Relaxed structures: Pbcn Mo2C(010) on P42/mnm TiO2(110)

3 cells of Mo2C(010) on 4 of TiO2(110), with [10-1] along [1-11]; the film is strained by +3.5% and +0.5% in the plane and −1.9% along its normal. The learned potential PET-MAD placed the film on the substrate, for up to three pairs of terminations. DFT then relaxed up to 6 Å on each side of the interface, with the rest of the substrate held and the rest of the film rigid, and the same atoms of each slab alone.

The interface (24 C, 48 Mo, 96 O and 48 Ti atoms), relaxed in r2SCAN+rVV10:
216
Lattice="2.9574 6.4877 0 -8.8722 6.4877 0 0 0 44.8" pbc="T T F"
O -8.862 6.484 7.167
O -5.905 6.484 7.167
O -2.947 6.484 7.167
O 0.01 6.484 7.167
Ti -7.375 6.491 8.229
Ti -4.418 6.491 8.229
Ti -1.461 6.491 8.229
Ti 1.497 6.491 8.229
O -1.474 2.026 8.295
O -4.43 4.46 8.3
O -1.473 4.46 8.3
O 1.485 4.46 8.3
O -7.389 8.514 8.295
O -4.431 8.514 8.295
O -1.474 8.514 8.295
O -4.43 10.948 8.3
Ti -2.954 3.245 8.622
Ti 0.003 3.245 8.622
Ti -5.911 9.732 8.622
Ti -2.954 9.732 8.622
O 0 0.003 9.705
O -5.915 6.491 9.705
O -2.957 6.491 9.705
O 0 6.491 9.705
O -2.957 3.242 10.419
O 0 3.242 10.419
O -5.915 9.73 10.419
O -2.957 9.73 10.419
Ti -8.861 6.487 11.557
Ti -5.903 6.487 11.557
Ti -2.946 6.487 11.557
Ti 0.012 6.487 11.557
O -1.479 1.298 11.666
O -4.437 5.187 11.666
O -1.48 5.187 11.666
O 1.478 5.187 11.666
O -7.394 7.786 11.666
O -4.436 7.786 11.666
O -1.479 7.786 11.666
O -4.437 11.675 11.666
Ti -1.479 3.243 11.778
Ti 1.478 3.243 11.778
Ti -4.437 9.731 11.778
Ti -1.479 9.731 11.778
O -2.957 3.244 12.954
O 0 3.244 12.954
O -5.915 9.732 12.954
O -2.957 9.732 12.954
O 0 0 13.658
O -5.915 6.488 13.658
O -2.957 6.488 13.658
O 0 6.488 13.658
O -1.479 1.974 14.927
Ti -2.957 3.244 14.927
Ti 0 3.244 14.927
O -4.436 4.514 14.927
O -1.479 4.514 14.927
O 1.479 4.514 14.927
Ti -7.394 6.488 14.927
Ti -4.436 6.488 14.927
Ti -1.479 6.488 14.927
Ti 1.479 6.488 14.927
O -7.394 8.462 14.927
O -4.436 8.462 14.927
O -1.479 8.462 14.927
Ti -5.915 9.732 14.927
Ti -2.957 9.732 14.927
O -4.436 11.001 14.927
O 0 0 16.197
O -5.915 6.488 16.197
O -2.957 6.488 16.197
O 0 6.488 16.197
O -2.957 3.244 16.901
O 0 3.244 16.901
O -5.915 9.732 16.901
O -2.957 9.732 16.901
Ti 0 0 18.171
O -1.479 1.27 18.171
Ti -4.436 3.244 18.171
Ti -1.479 3.244 18.171
Ti 1.479 3.244 18.171
O -4.436 5.218 18.171
O -1.479 5.218 18.171
O 1.479 5.218 18.171
Ti -5.915 6.488 18.171
Ti -2.957 6.488 18.171
Ti 0 6.488 18.171
O -7.394 7.758 18.171
O -4.436 7.758 18.171
O -1.479 7.758 18.171
Ti -4.436 9.732 18.171
O -4.436 11.706 18.171
O -2.957 3.244 19.441
O 0 3.244 19.441
O -5.915 9.732 19.441
O -2.957 9.732 19.441
O 0 0 20.145
O -5.915 6.488 20.145
O -2.957 6.488 20.145
O 0 6.488 20.145
Ti -1.512 6.488 21.316
Ti -2.961 3.244 21.366
Ti 0.033 3.303 21.418
O -4.452 4.513 21.389
O -1.463 4.519 21.389
O 1.507 4.514 21.409
Ti -4.512 6.473 21.445
Ti 1.557 6.525 21.363
O -1.451 8.445 21.392
O -7.429 8.472 21.433
O -4.452 8.463 21.395
Ti -5.938 9.687 21.403
Ti -2.958 9.719 21.361
O -1.463 1.978 21.475
Ti -7.346 6.472 21.532
O -4.463 10.986 21.499
O -0.012 6.355 22.73
O -2.948 6.494 22.69
O 2.94 6.498 22.724
O -5.903 6.573 22.671
O -2.955 3.36 23.293
O -2.943 9.627 23.28
O 0.114 3.411 23.517
O -6.044 9.606 23.528
Ti -1.464 3.268 24.439
Ti -4.45 9.905 24.374
O -1.531 1.283 24.526
Ti -0.023 6.593 24.514
O -1.457 7.757 24.547
O -4.396 11.775 24.503
O -4.468 5.219 24.592
Ti -3.05 6.464 24.576
Ti -1.483 9.708 24.613
Ti 0.015 0.059 24.735
O -1.496 5.343 25.171
Ti -7.365 9.774 25.151
O 1.52 5.3 25.252
O -4.439 7.607 25.304
O -7.436 7.745 25.349
Ti -5.903 6.275 25.364
O -2.935 9.712 25.743
O -3.007 3.265 25.776
O -0.434 2.975 25.983
O -5.463 10.059 25.975
C -5.424 5.559 27.233
Mo -1.749 6.015 27.219
Mo 0.399 1.584 27.313
Mo -4.002 7.129 27.304
C -0.422 7.497 27.342
Mo -6.258 11.53 27.28
Mo -2.077 2.698 27.429
Mo -3.811 10.406 27.397
C 1.499 3.325 27.46
C -1.924 4.425 28.626
C -8.824 6.547 28.718
C -3.911 8.709 28.676
Mo -4.079 4.822 28.758
Mo -6.745 6.146 28.804
Mo 0.931 6.972 28.826
Mo -1.767 8.341 28.789
Mo 0.173 3.959 28.903
Mo -6.027 9.142 28.885
Mo 0.392 1.532 30.234
Mo -2.297 2.966 30.238
C -4.402 3.328 30.242
Mo -1.6 5.861 30.201
Mo -4.271 7.249 30.233
Mo -3.545 10.181 30.224
Mo -6.226 11.584 30.225
C 0.511 5.501 30.268
C -6.368 7.621 30.265
Mo 0.174 4.027 31.733
Mo -4.077 4.786 31.698
Mo -6.712 6.178 31.724
Mo 0.875 6.942 31.73
Mo -1.771 8.352 31.713
Mo -6.035 9.101 31.731
C -0.955 2.241 31.752
C -2.917 6.566 31.751
C -4.896 10.882 31.755
Mo 0.404 1.514 33.21
Mo -2.308 2.961 33.209
C 1.511 3.32 33.216
C -5.39 5.482 33.216
Mo -1.567 5.839 33.21
Mo -4.279 7.286 33.209
C -0.461 7.645 33.216
Mo -3.539 10.164 33.21
Mo -6.251 11.611 33.209
C 0.031 0.075 34.697
Mo 0.164 4.009 34.721
C -1.94 4.4 34.697
Mo -4.045 4.794 34.722
Mo -6.736 6.171 34.721
Mo 0.884 6.957 34.722
Mo -1.807 8.334 34.721
C -3.912 8.725 34.697
Mo -6.016 9.119 34.722
Mo 0.404 1.552 36.157
Mo -2.312 2.922 36.155
C -4.405 3.317 36.226
C 0.524 5.479 36.226
Mo -1.568 5.877 36.157
Mo -4.283 7.247 36.155
C -6.377 7.642 36.226
Mo -3.539 10.202 36.157
Mo -6.255 11.572 36.155
Mo 0.27 3.816 37.497
Mo -4.146 4.984 37.495
Mo -6.631 5.979 37.497
Mo 0.783 7.146 37.495
Mo -1.702 8.141 37.497
Mo -6.118 9.309 37.495
C -0.954 2.238 37.691
C -2.925 6.563 37.691
C -4.897 10.888 37.691

The strained slab of Pbcn Mo2C(010) alone (24 C and 48 Mo atoms), relaxed in r2SCAN+rVV10:
72
Lattice="2.9574 6.4877 0 -8.8722 6.4877 0 0 0 24" pbc="T T F"
C 1.502 3.312 6.762
C -5.398 5.474 6.762
C -0.469 7.637 6.762
Mo 0.237 1.763 6.918
Mo -2.161 2.697 6.918
Mo -1.735 6.088 6.918
Mo -4.133 7.022 6.917
Mo -3.706 10.413 6.918
Mo -6.104 11.348 6.918
C 0.024 0.068 8.193
C -1.948 4.393 8.193
C -3.92 8.718 8.193
Mo 0.148 3.992 8.313
Mo -4.044 4.795 8.313
Mo -6.752 6.154 8.313
Mo 0.885 6.957 8.313
Mo -1.823 8.317 8.313
Mo -6.016 9.12 8.313
Mo 0.374 1.518 9.755
Mo -2.298 2.942 9.754
C -4.412 3.312 9.759
C 0.517 5.474 9.759
Mo -1.598 5.844 9.755
Mo -4.27 7.267 9.754
C -6.384 7.637 9.759
Mo -3.569 10.169 9.755
Mo -6.241 11.593 9.754
Mo 0.171 4.022 11.238
Mo -4.069 4.764 11.238
Mo -6.73 6.184 11.238
Mo 0.86 6.927 11.238
Mo -1.801 8.347 11.238
Mo -6.04 9.089 11.238
C -0.962 2.23 11.268
C -2.934 6.555 11.268
C -4.905 10.88 11.268
Mo 0.395 1.507 12.722
Mo -2.317 2.954 12.72
C 1.501 3.313 12.728
C -5.4 5.476 12.728
Mo -1.577 5.832 12.722
Mo -4.289 7.279 12.72
C -0.471 7.638 12.728
Mo -3.549 10.157 12.722
Mo -6.261 11.604 12.72
C 0.021 0.068 14.209
Mo 0.154 4.002 14.232
C -1.95 4.393 14.209
Mo -4.055 4.787 14.233
Mo -6.746 6.165 14.232
Mo 0.874 6.95 14.233
Mo -1.817 8.327 14.232
C -3.922 8.718 14.209
Mo -6.026 9.112 14.233
Mo 0.394 1.545 15.668
Mo -2.321 2.915 15.667
C -4.415 3.31 15.738
C 0.514 5.473 15.738
Mo -1.577 5.87 15.668
Mo -4.293 7.24 15.667
C -6.386 7.635 15.738
Mo -3.549 10.195 15.668
Mo -6.265 11.565 15.667
Mo 0.26 3.809 17.008
Mo -4.156 4.977 17.006
Mo -6.641 5.972 17.008
Mo 0.773 7.139 17.006
Mo -1.712 8.134 17.008
Mo -6.128 9.302 17.006
C -0.964 2.231 17.203
C -2.935 6.556 17.203
C -4.907 10.881 17.203

The interface (24 C, 48 Mo, 96 O and 48 Ti atoms), relaxed in r2SCAN+rVV10:
216
Lattice="2.9574 6.4877 0 -8.8722 6.4877 0 0 0 44.8" pbc="T T F"
O -8.862 6.484 7.072
O -5.905 6.484 7.072
O -2.947 6.484 7.072
O 0.01 6.484 7.072
Ti -7.375 6.491 8.134
Ti -4.418 6.491 8.134
Ti -1.461 6.491 8.134
Ti 1.497 6.491 8.134
O -1.474 2.026 8.2
O -4.43 4.46 8.206
O -1.473 4.46 8.206
O 1.485 4.46 8.206
O -7.389 8.514 8.2
O -4.431 8.514 8.2
O -1.474 8.514 8.2
O -4.43 10.948 8.206
Ti -2.954 3.245 8.527
Ti 0.003 3.245 8.527
Ti -5.911 9.732 8.527
Ti -2.954 9.732 8.527
O 0 0.003 9.611
O -5.915 6.491 9.611
O -2.957 6.491 9.611
O 0 6.491 9.611
O -2.957 3.242 10.325
O 0 3.242 10.325
O -5.915 9.73 10.325
O -2.957 9.73 10.325
Ti -8.861 6.487 11.462
Ti -5.903 6.487 11.462
Ti -2.946 6.487 11.462
Ti 0.012 6.487 11.462
O -1.479 1.298 11.571
O -4.437 5.187 11.571
O -1.48 5.187 11.571
O 1.478 5.187 11.571
O -7.394 7.786 11.571
O -4.436 7.786 11.571
O -1.479 7.786 11.571
O -4.437 11.675 11.571
Ti -1.479 3.243 11.683
Ti 1.478 3.243 11.683
Ti -4.437 9.731 11.683
Ti -1.479 9.731 11.683
O -2.957 3.244 12.859
O 0 3.244 12.859
O -5.915 9.732 12.859
O -2.957 9.732 12.859
O 0 0 13.563
O -5.915 6.488 13.563
O -2.957 6.488 13.563
O 0 6.488 13.563
O -1.479 1.974 14.833
Ti -2.957 3.244 14.833
Ti 0 3.244 14.833
O -4.436 4.514 14.833
O -1.479 4.514 14.833
O 1.479 4.514 14.833
Ti -7.394 6.488 14.833
Ti -4.436 6.488 14.833
Ti -1.479 6.488 14.833
Ti 1.479 6.488 14.833
O -7.394 8.462 14.833
O -4.436 8.462 14.833
O -1.479 8.462 14.833
Ti -5.915 9.732 14.833
Ti -2.957 9.732 14.833
O -4.436 11.001 14.833
O 0 0 16.102
O -5.915 6.488 16.102
O -2.957 6.488 16.102
O 0 6.488 16.102
O -2.957 3.244 16.807
O 0 3.244 16.807
O -5.915 9.732 16.807
O -2.957 9.732 16.807
Ti 0 0 18.076
O -1.479 1.27 18.076
Ti -4.436 3.244 18.076
Ti -1.479 3.244 18.076
Ti 1.479 3.244 18.076
O -4.436 5.218 18.076
O -1.479 5.218 18.076
O 1.479 5.218 18.076
Ti -5.915 6.488 18.076
Ti -2.957 6.488 18.076
Ti 0 6.488 18.076
O -7.394 7.758 18.076
O -4.436 7.758 18.076
O -1.479 7.758 18.076
Ti -4.436 9.732 18.076
O -4.436 11.706 18.076
O -2.957 3.244 19.346
O 0 3.244 19.346
O -5.915 9.732 19.346
O -2.957 9.732 19.346
O 0 0 20.05
O -5.915 6.488 20.05
O -2.957 6.488 20.05
O 0 6.488 20.05
Ti -7.428 6.484 21.213
Ti -4.4 6.492 21.225
Ti 0.008 3.241 21.301
O -4.447 4.527 21.349
O 1.496 4.52 21.294
Ti 1.404 6.492 21.342
O -7.383 8.449 21.337
O -1.491 8.447 21.285
O -4.44 8.463 21.34
Ti -5.923 9.749 21.315
Ti -2.943 9.708 21.276
O -1.466 1.971 21.354
Ti -2.972 3.243 21.352
O -1.503 4.523 21.363
Ti -1.419 6.481 21.362
O -4.417 11.005 21.367
O -5.888 6.514 22.58
O 0.001 6.481 22.646
O -5.934 12.917 22.599
O -2.97 6.569 22.676
O 0.091 3.312 23.247
O -3.061 3.166 23.289
O -2.877 9.592 23.343
O -5.944 9.767 23.365
Ti -1.495 3.184 24.333
Ti -5.941 6.464 24.359
Ti -4.311 9.684 24.404
Ti -5.889 12.944 24.414
Ti -2.956 6.45 24.494
O -4.44 11.69 24.52
O -1.485 1.215 24.556
O -1.488 5.244 24.556
O -7.431 7.669 24.586
O -4.434 5.253 24.706
Ti -7.38 9.68 24.664
Ti 0.027 6.437 24.805
O -4.514 7.746 24.836
Ti -4.462 3.265 24.905
O 1.557 5.246 25.143
O -1.477 7.697 25.161
O -0.046 3.094 25.681
O -2.781 3.368 25.717
O -3.232 9.974 25.886
O -6.316 9.24 26.206
C -5.169 11.853 27.333
Mo 1.722 5.819 27.438
Mo -1.247 7.07 27.419
C -3.246 7.454 27.428
Mo -5.169 8.05 27.442
Mo 0.792 2.771 27.505
Mo -6.184 4.754 27.535
Mo -3.183 3.586 27.609
C -1.202 3.16 27.756
C 1.258 4.314 28.75
C -5.674 6.465 28.681
Mo -3.584 5.91 28.787
Mo -7.782 6.897 28.754
C -0.778 8.521 28.799
Mo -1.615 1.559 28.873
Mo -0.858 4.795 28.86
Mo -2.897 8.966 28.88
Mo -5.49 10.339 28.854
C -0.219 1.003 30.35
Mo -6.023 5.04 30.319
Mo -5.351 7.813 30.335
Mo 0.891 2.852 30.375
C -2.261 5.311 30.368
Mo 1.572 5.643 30.382
Mo -1.097 7.166 30.394
C -4.215 9.662 30.366
Mo -3.374 3.455 30.462
Mo -1.589 1.724 31.811
C -4.715 4.282 31.809
Mo -0.888 4.609 31.808
Mo -3.575 6.066 31.792
C 0.238 6.41 31.829
Mo -7.783 6.769 31.796
C -6.665 8.563 31.808
Mo -2.877 8.952 31.811
Mo -5.552 10.372 31.809
Mo 0.862 2.77 33.347
C -1.243 3.171 33.332
Mo -6.039 4.933 33.347
Mo -1.11 7.096 33.347
C -3.214 7.496 33.332
C -5.186 11.821 33.332
Mo -3.346 3.578 33.351
Mo 1.583 5.741 33.351
Mo -5.318 7.903 33.351
Mo -1.574 1.689 34.775
C 1.223 4.252 34.768
Mo -0.91 4.655 34.778
Mo -3.545 6.014 34.775
C -5.678 6.414 34.768
Mo -7.811 6.817 34.778
C -0.749 8.577 34.768
Mo -2.882 8.98 34.778
Mo -5.517 10.339 34.775
C -0.253 1.01 36.349
Mo 0.823 2.883 36.332
Mo -3.298 3.461 36.331
Mo -6.078 5.045 36.332
C -2.224 5.335 36.349
Mo 1.631 5.623 36.331
Mo -1.149 7.208 36.332
Mo -5.27 7.786 36.331
C -4.196 9.66 36.349
Mo -1.778 1.704 37.501
Mo -0.696 4.644 37.5
Mo -3.75 6.029 37.501
Mo -7.596 6.806 37.5
Mo -2.667 8.969 37.5
Mo -5.721 10.354 37.501
C -4.688 4.253 37.796
C 0.241 6.416 37.796
C -6.659 8.579 37.796

The strained slab of Pbcn Mo2C(010) alone (24 C and 48 Mo atoms), relaxed in r2SCAN+rVV10:
72
Lattice="2.9574 6.4877 0 -8.8722 6.4877 0 0 0 24" pbc="T T F"
C -1.177 3.139 6.781
C -3.148 7.464 6.781
C -5.12 11.789 6.781
Mo 0.783 2.629 7.051
Mo -3.136 3.649 7.051
Mo -6.117 4.792 7.051
Mo 1.792 5.812 7.051
Mo -1.188 6.954 7.051
Mo -5.108 7.974 7.051
Mo -1.5 1.593 8.221
C 1.288 4.221 8.19
Mo -0.854 4.685 8.221
Mo -3.471 5.918 8.221
C -5.613 6.383 8.19
Mo -7.754 6.848 8.221
C -0.683 8.546 8.19
Mo -2.825 9.01 8.221
Mo -5.443 10.243 8.221
C -0.191 0.976 9.767
Mo 0.966 2.846 9.8
Mo -3.32 3.432 9.8
Mo -5.934 5.009 9.8
C -2.163 5.301 9.767
Mo 1.609 5.595 9.801
Mo -1.005 7.172 9.8
Mo -5.291 7.758 9.801
C -4.134 9.627 9.767
Mo -1.515 1.696 11.234
C -4.627 4.22 11.248
Mo -0.839 4.583 11.235
Mo -3.487 6.021 11.234
C 0.302 6.383 11.249
Mo -7.739 6.745 11.236
C -6.599 8.545 11.248
Mo -2.81 8.908 11.236
Mo -5.459 10.346 11.234
Mo 0.927 2.738 12.773
C -1.177 3.138 12.758
Mo -3.281 3.545 12.778
Mo -5.973 4.9 12.773
Mo 1.648 5.708 12.778
Mo -1.044 7.063 12.773
C -3.149 7.463 12.758
Mo -5.253 7.87 12.778
C -5.12 11.788 12.758
Mo -1.508 1.656 14.201
C 1.288 4.219 14.195
Mo -0.845 4.622 14.204
Mo -3.48 5.982 14.201
C -5.612 6.381 14.195
Mo -7.745 6.785 14.204
C -0.683 8.544 14.195
Mo -2.816 8.947 14.204
Mo -5.452 10.307 14.201
C -0.187 0.977 15.776
Mo 0.888 2.85 15.758
Mo -3.233 3.428 15.758
Mo -6.013 5.013 15.758
C -2.159 5.303 15.776
Mo 1.696 5.59 15.758
Mo -1.084 7.175 15.758
Mo -5.204 7.753 15.758
C -4.13 9.628 15.776
Mo -1.713 1.671 16.927
Mo -0.63 4.611 16.926
Mo -3.684 5.996 16.927
Mo -7.531 6.774 16.926
Mo -2.602 8.936 16.926
Mo -5.656 10.322 16.927
C -4.622 4.221 17.222
C 0.307 6.383 17.222
C -6.594 8.546 17.222
